Relaxed point defects in NbC (Fm-3m)

Each is one defect in a periodic cell, named by the atoms that it adds and removes. Nearby atoms may have rearranged, and its site needn't be the most stable one. Unless it was free, the lattice is the bulk crystal's, which may come from another functional.

In in place of one Nb atom (C27InNb26), relaxed in r2SCAN:
54
Lattice="6.7226 0 -6.7226 -6.7226 -6.7226 0 0 6.7226 -6.7226" pbc="T T T"
Nb -2.258 0.002 -11.181
C 2.237 2.235 -11.211
Nb 0.004 2.266 -11.18
Nb 4.478 2.252 -11.194
Nb 2.254 4.476 -11.194
C 4.495 4.493 -11.211
C 0.005 0.003 -11.138
C 0.005 -2.232 -8.956
Nb -4.454 0.002 -8.984
C -2.23 0.003 -8.955
C 2.239 0.003 -8.955
C 0.005 2.237 -8.956
C 4.494 2.235 -8.954
Nb 2.254 2.252 -8.97
Nb 0.004 4.462 -8.984
C 2.237 4.492 -8.954
Nb 4.478 4.476 -8.97
Nb 0.004 0.002 -8.939
Nb -2.258 -4.457 -6.721
C 0.005 -4.415 -6.721
Nb -4.455 -2.26 -6.721
C -2.23 -2.232 -6.721
Nb 0.004 -2.216 -6.721
C 2.239 -2.232 -6.721
In -6.718 0.003 -6.721
C -4.413 0.003 -6.721
Nb -2.214 0.002 -6.721
C 0.005 0.003 -6.721
Nb 2.223 0.002 -6.721
C 4.422 0.003 -6.721
C -2.23 2.237 -6.721
Nb 0.004 2.221 -6.721
C 2.239 2.237 -6.721
Nb -4.454 2.266 -6.721
C 0.005 4.42 -6.721
Nb -2.258 4.462 -6.721
Nb -4.468 -4.471 -4.472
C -2.228 -4.487 -4.488
Nb -6.718 -2.26 -4.458
C -4.485 -2.23 -4.488
Nb -2.245 -2.247 -4.472
C 0.005 -2.232 -4.486
Nb -4.454 0.002 -4.458
C -2.23 0.003 -4.486
Nb 0.004 0.002 -4.502
C 2.239 0.003 -4.487
C 0.005 2.237 -4.486
Nb -6.718 -4.457 -2.261
Nb -2.258 0.002 -2.261
C 0.005 0.003 -2.303
C -4.485 -4.487 -2.231
Nb -2.245 -4.471 -2.248
Nb -4.469 -2.247 -2.248
C -2.228 -2.23 -2.231
